Relaxed structures: P42/n Nb3Si(100) on Pm-3m YbIn(100)

1 cell of Nb3Si(100) on 4 of YbIn(100), with [001] along [011]; the film is strained by +3.7% and +1.9% in the plane and −2.8% along its normal. The learned potential PET-MAD placed the film on the substrate, for up to three pairs of terminations. DFT then relaxed up to 6 Å on each side of the interface, with the rest of the substrate held and the rest of the film rigid, and the same atoms of each slab alone.

The interface (16 In, 36 Nb, 12 Si and 16 Yb atoms), relaxed in r2SCAN+rVV10:
80
Lattice="3.7409 3.7409 0 -7.4818 7.4818 0 0 0 43.2" pbc="T T F"
Yb -3.739 3.739 7.155
Yb 0.002 3.739 7.155
Yb -7.479 7.48 7.155
Yb -3.739 7.48 7.155
In -1.869 1.871 9.02
In 1.872 1.871 9.02
In -5.61 5.612 9.02
In -1.869 5.612 9.02
Yb 0 3.738 11.031
Yb -3.741 7.479 11.031
Yb 0 7.479 11.031
Yb -3.741 11.22 11.031
In -1.87 1.87 12.982
In 1.87 1.87 12.982
In -5.611 5.611 12.982
In -1.87 5.611 12.982
Yb 0 0 14.852
Yb -3.741 3.741 14.852
Yb 0 3.741 14.852
Yb -3.741 7.482 14.852
In 1.851 5.625 16.722
In -5.56 5.614 16.797
In -1.952 5.66 16.78
In -5.566 9.336 16.752
Yb -0.055 3.779 18.417
Yb -7.396 7.498 18.671
Yb -3.682 7.517 18.852
Yb -0.057 7.493 18.881
In -1.81 1.85 20.381
In -5.669 5.75 20.668
In 1.421 2.407 20.791
In -1.39 4.751 21.036
Nb -4.149 8.077 22.028
Nb -0.08 0.134 22.069
Si -3.659 5.57 22.487
Nb -1.481 7.162 22.573
Si -0.546 2.573 23.028
Nb 0.869 4.848 23.077
Nb -6.042 6.196 23.646
Nb 1.907 1.934 23.799
Nb -2.42 3.982 24.119
Nb -3.372 7.095 24.714
Si -0.727 5.986 24.761
Nb 2.971 4.491 24.892
Nb 0.029 3.485 25.596
Si -3.765 9.474 25.71
Nb -1.055 8.333 25.813
Nb -5.802 7.715 26.28
Nb 1.104 6.035 26.714
Nb -2.137 5.501 26.893
Si -0.139 1.69 27.467
Nb 2.19 3.126 27.512
Nb -3.092 8.433 27.93
Si -4.534 6.1 27.973
Nb -0.706 4.08 28.543
Nb -0.199 7.335 28.692
Nb -5.977 7.918 29.174
Nb 2.117 5.146 29.642
Nb -2.746 6.285 29.841
Si -4.209 9.948 29.757
Nb -5.45 5.457 30.562
Si -0.244 5.537 30.645
Nb 0.91 2.856 30.76
Nb -2.215 3.845 31.283
Nb -4.252 8.103 31.68
Nb -0.05 0.237 31.835
Si -3.713 5.586 32.53
Nb -1.379 7.012 32.541
Si -0.575 2.614 32.919
Nb 0.828 4.902 32.938
Nb -6.147 6.27 33.438
Nb 1.929 1.958 33.572
Nb -2.3 4.051 34.207
Nb -3.415 7.236 34.533
Nb -0.668 0.816 34.739
Si -0.601 6.047 34.916
Nb -4.861 4.96 35.214
Nb 0.5 3.351 35.279
Si -3.804 9.617 35.762
Nb -5.791 7.839 35.934

The strained slab of P42/n Nb3Si(100) alone (36 Nb and 12 Si atoms), relaxed in r2SCAN+rVV10:
48
Lattice="3.7409 3.7409 0 -7.4818 7.4818 0 0 0 26.88" pbc="T T F"
Nb 3.51 3.948 6.603
Nb -4.066 8.076 6.569
Si -3.839 5.456 6.984
Nb -1.688 7.034 7.065
Si -0.495 2.671 7.409
Nb 0.982 4.901 7.6
Nb -6.152 6.283 7.956
Nb -5.544 9.394 8.177
Nb -2.392 4.01 8.558
Si -0.708 6.007 9.187
Nb -3.398 7.122 9.151
Nb -0.771 0.807 9.321
Nb 0.048 3.541 10.035
Si -3.757 9.519 10.12
Nb -1.038 8.376 10.195
Nb -5.793 7.759 10.695
Nb 1.114 6.076 11.14
Nb -2.127 5.55 11.323
Si -0.131 1.728 11.882
Nb 2.199 3.164 11.927
Nb -3.083 8.471 12.345
Si -4.525 6.138 12.388
Nb -0.697 4.117 12.958
Nb -0.191 7.372 13.107
Nb -5.968 7.955 13.589
Nb 2.126 5.183 14.057
Si -4.2 9.985 14.172
Nb -2.737 6.322 14.256
Nb -5.442 5.495 14.977
Si -0.235 5.575 15.059
Nb 0.919 2.894 15.175
Nb -2.206 3.883 15.698
Nb -4.243 8.14 16.095
Nb -0.041 0.274 16.25
Si -3.704 5.623 16.945
Nb -1.37 7.05 16.956
Si -0.566 2.651 17.334
Nb 0.837 4.939 17.353
Nb -6.139 6.307 17.853
Nb 1.938 1.995 17.987
Nb -2.292 4.088 18.622
Nb -3.406 7.273 18.948
Nb -0.66 0.853 19.154
Si -0.592 6.084 19.331
Nb -4.853 4.997 19.629
Nb 0.508 3.388 19.694
Si -3.795 9.654 20.177
Nb -5.782 7.876 20.349

The interface (16 In, 36 Nb, 12 Si and 16 Yb atoms), relaxed in r2SCAN+rVV10:
80
Lattice="3.7409 3.7409 0 -7.4818 7.4818 0 0 0 43.2" pbc="T T F"
Yb -3.739 3.739 7.07
Yb 0.002 3.739 7.07
Yb -7.479 7.48 7.07
Yb -3.739 7.48 7.07
In -1.869 1.871 8.934
In 1.872 1.871 8.934
In -5.61 5.612 8.934
In -1.869 5.612 8.934
Yb 0 3.738 10.946
Yb -3.741 7.479 10.946
Yb 0 7.479 10.946
Yb -3.741 11.22 10.946
In -1.87 1.87 12.896
In 1.87 1.87 12.896
In -5.611 5.611 12.896
In -1.87 5.611 12.896
Yb 0 0 14.767
Yb -3.741 3.741 14.767
Yb 0 3.741 14.767
Yb -3.741 7.482 14.767
In -1.825 9.267 16.594
In 1.664 1.882 16.716
In -1.837 5.618 16.688
In -1.741 2.04 16.876
Yb -3.804 7.455 18.26
Yb -3.771 10.891 18.553
Yb 0.035 4.187 18.798
Yb -3.788 3.992 19.027
In -5.628 8.953 20.191
In -1.269 1.895 20.298
In -2.571 6.549 20.809
In -5.668 6.068 21.233
Si 0.058 5.943 21.55
Nb 1.127 3.51 21.89
Nb -1.796 4.089 22.222
Nb 0.04 0.684 22.701
Nb -4.11 8.451 22.694
Si -3.535 5.887 23.378
Nb -1.243 7.369 23.36
Nb 1.012 5.309 23.939
Si -0.341 2.963 23.972
Nb -5.934 6.617 24.302
Nb 2.138 2.344 24.544
Nb -2.185 4.44 25.07
Nb -3.187 7.51 25.456
Si -0.528 6.439 25.648
Nb -0.52 1.14 25.742
Nb 0.256 3.902 26.465
Si -3.538 9.879 26.491
Nb -4.631 5.066 26.576
Nb -5.584 8.13 27.087
Nb -2.434 2.684 27.561
Nb -1.948 5.918 27.716
Si 0.063 2.085 28.287
Nb 2.392 3.521 28.332
Si -4.331 6.495 28.793
Nb -2.889 8.828 28.75
Nb -0.503 4.475 29.363
Nb -3.738 3.989 29.512
Nb -5.775 8.312 29.994
Nb -1.422 1.8 30.462
Si -4.007 10.342 30.577
Nb -2.543 6.679 30.661
Nb -5.252 5.862 31.36
Si -0.034 5.943 31.459
Nb 1.09 3.237 31.561
Nb -1.988 4.248 32.102
Nb -4.077 8.555 32.556
Nb 0.19 0.531 32.698
Si -3.471 6.057 33.24
Nb -1.167 7.437 33.305
Si -0.442 2.918 33.741
Nb 0.97 5.218 33.747
Nb -5.834 6.503 34.35
Nb 2.079 2.369 34.436
Nb -2.166 4.481 34.939
Nb -3.095 7.769 35.159
Nb -0.405 0.954 35.444
Si -0.51 6.458 35.637
Nb 0.439 3.925 35.996

The strained slab of P42/n Nb3Si(100) alone (36 Nb and 12 Si atoms), relaxed in r2SCAN+rVV10:
48
Lattice="3.7409 3.7409 0 -7.4818 7.4818 0 0 0 28" pbc="T T F"
Si 0.07 5.864 6.776
Nb 1.255 3.488 7.215
Nb -1.867 4.156 7.484
Nb -0.069 0.596 8.085
Nb -3.908 8.625 8.103
Si -3.6 5.928 8.439
Nb -1.292 7.313 8.514
Nb 1.02 5.326 9.136
Si -0.347 2.989 9.169
Nb -5.945 6.655 9.572
Nb 2.117 2.352 9.813
Nb -2.201 4.47 10.226
Nb -3.192 7.508 10.667
Si -0.549 6.462 10.851
Nb -0.549 1.172 10.995
Nb 0.228 3.929 11.696
Si -3.547 9.885 11.733
Nb -4.646 5.07 11.822
Nb -5.595 8.144 12.316
Nb -2.445 2.698 12.79
Nb -1.959 5.931 12.946
Si 0.052 2.099 13.516
Nb 2.381 3.535 13.561
Si -4.342 6.509 14.022
Nb -2.9 8.842 13.98
Nb -0.514 4.488 14.592
Nb -3.749 4.002 14.741
Nb -5.786 8.326 15.223
Nb -1.433 1.813 15.691
Si -4.018 10.356 15.807
Nb -2.554 6.693 15.89
Nb -5.262 5.876 16.589
Si -0.045 5.957 16.688
Nb 1.079 3.251 16.791
Nb -1.998 4.262 17.332
Nb -4.087 8.568 17.785
Nb 0.179 0.545 17.928
Si -3.482 6.071 18.47
Nb -1.178 7.451 18.534
Si -0.453 2.932 18.97
Nb 0.959 5.232 18.977
Nb -5.845 6.517 19.579
Nb 2.068 2.383 19.666
Nb -2.177 4.495 20.169
Nb -3.106 7.783 20.389
Nb -0.415 0.967 20.673
Si -0.521 6.472 20.867
Nb 0.429 3.939 21.225

The interface (16 In, 36 Nb, 12 Si and 16 Yb atoms), relaxed in r2SCAN+rVV10:
80
Lattice="3.7409 3.7409 0 -7.4818 7.4818 0 0 0 43.2" pbc="T T F"
Yb -3.739 3.739 7.233
Yb 0.002 3.739 7.233
Yb -7.479 7.48 7.233
Yb -3.739 7.48 7.233
In -1.869 1.871 9.097
In 1.872 1.871 9.097
In -5.61 5.612 9.097
In -1.869 5.612 9.097
Yb 0 3.738 11.108
Yb -3.741 7.479 11.108
Yb 0 7.479 11.108
Yb -3.741 11.22 11.108
In -1.87 1.87 13.059
In 1.87 1.87 13.059
In -5.611 5.611 13.059
In -1.87 5.611 13.059
Yb 0 0 14.929
Yb -3.741 3.741 14.929
Yb 0 3.741 14.929
Yb -3.741 7.482 14.929
In -1.863 5.689 16.735
In -1.87 9.342 16.76
In 1.743 1.797 16.904
In -1.764 1.889 16.85
Yb -3.739 3.929 18.722
Yb -0.051 4.052 18.705
Yb -3.671 7.421 18.792
Yb -3.738 10.802 18.832
In -1.682 1.976 19.984
In 1.565 1.663 20.342
In -5.36 5.581 21.016
In -1.657 5.954 20.962
Nb 1.858 3.921 22.082
Si -0.246 2.292 22.323
Nb -2.843 3.252 22.355
Nb -4.082 8.349 22.479
Si -3.331 5.755 23.13
Nb -6.897 7.247 23.13
Nb -0.564 4.597 23.429
Nb -1.599 7.75 23.698
Nb 1.621 2.301 24.348
Nb -1.64 1.829 24.473
Nb -4.788 6.91 25.023
Si -3.352 9.194 24.975
Nb -2.616 4.763 25.431
Si -0.309 6.189 25.482
Nb -0.202 0.344 26.081
Nb 0.27 3.677 26.249
Nb -1.749 7.974 26.684
Nb -4.869 8.941 27.159
Si -3.713 6.261 27.275
Nb -2.25 2.598 27.359
Nb -1.214 5.512 28.08
Si 0.252 1.851 28.162
Nb -6.076 6.651 28.277
Nb 2.024 3.876 28.747
Nb -3.758 4.46 29.223
Nb -3.255 7.717 29.375
Si 0.577 5.696 29.945
Nb -0.864 3.368 29.991
Nb -6.149 8.674 30.413
Si -3.816 10.108 30.454
Nb -1.806 6.279 31.023
Nb -5.054 5.75 31.212
Nb 1.845 4.08 31.626
Nb -2.885 3.45 32.131
Si -0.191 2.32 32.206
Nb -4.011 8.295 32.322
Nb -6.936 7.293 33.012
Si -3.239 5.815 33.147
Nb -0.562 4.714 33.192
Nb -1.565 7.818 33.796
Nb 1.582 2.449 34.158
Nb -1.558 1.84 34.346
Nb -4.925 6.938 34.737
Si -3.443 9.174 34.965
Nb -2.271 4.783 35.27
Si -0.142 6.356 35.398
Nb -0.034 0.444 35.718
Nb 0.17 3.775 35.799

The strained slab of P42/n Nb3Si(100) alone (36 Nb and 12 Si atoms), relaxed in r2SCAN+rVV10:
48
Lattice="3.7409 3.7409 0 -7.4818 7.4818 0 0 0 26.88" pbc="T T F"
Nb 1.82 4.008 6.553
Si -0.23 2.258 6.688
Nb -4.308 8.342 7.214
Nb -2.833 3.154 7.305
Si -3.235 5.8 7.55
Nb -7.017 7.301 7.701
Nb -0.563 4.614 7.929
Nb -1.628 7.858 8.236
Nb 1.608 2.381 8.855
Nb -1.548 1.827 9.044
Nb -4.765 6.948 9.536
Si -3.369 9.243 9.559
Si -0.263 6.252 9.931
Nb -2.601 4.806 9.961
Nb -0.19 0.396 10.633
Nb 0.288 3.731 10.789
Nb -1.729 7.992 11.211
Nb -4.867 8.985 11.704
Si -3.712 6.305 11.82
Nb -2.248 2.642 11.904
Nb -1.212 5.556 12.625
Si 0.253 1.894 12.707
Nb -6.074 6.695 12.822
Nb 2.026 3.92 13.292
Nb -3.756 4.504 13.768
Nb -3.253 7.761 13.92
Nb -0.863 3.412 14.536
Si 0.578 5.739 14.49
Nb -6.147 8.718 14.958
Si -3.814 10.152 14.999
Nb -1.804 6.323 15.567
Nb -5.052 5.794 15.757
Nb 1.846 4.124 16.171
Nb -2.883 3.494 16.676
Si -0.189 2.364 16.751
Nb -4.009 8.339 16.867
Nb -6.934 7.337 17.557
Nb -0.56 4.758 17.737
Si -3.237 5.859 17.692
Nb -1.563 7.862 18.341
Nb 1.583 2.493 18.703
Nb -1.556 1.884 18.89
Nb -4.924 6.982 19.282
Si -3.441 9.218 19.51
Nb -2.269 4.827 19.815
Si -0.14 6.4 19.943
Nb -0.033 0.488 20.263
Nb 0.172 3.819 20.344
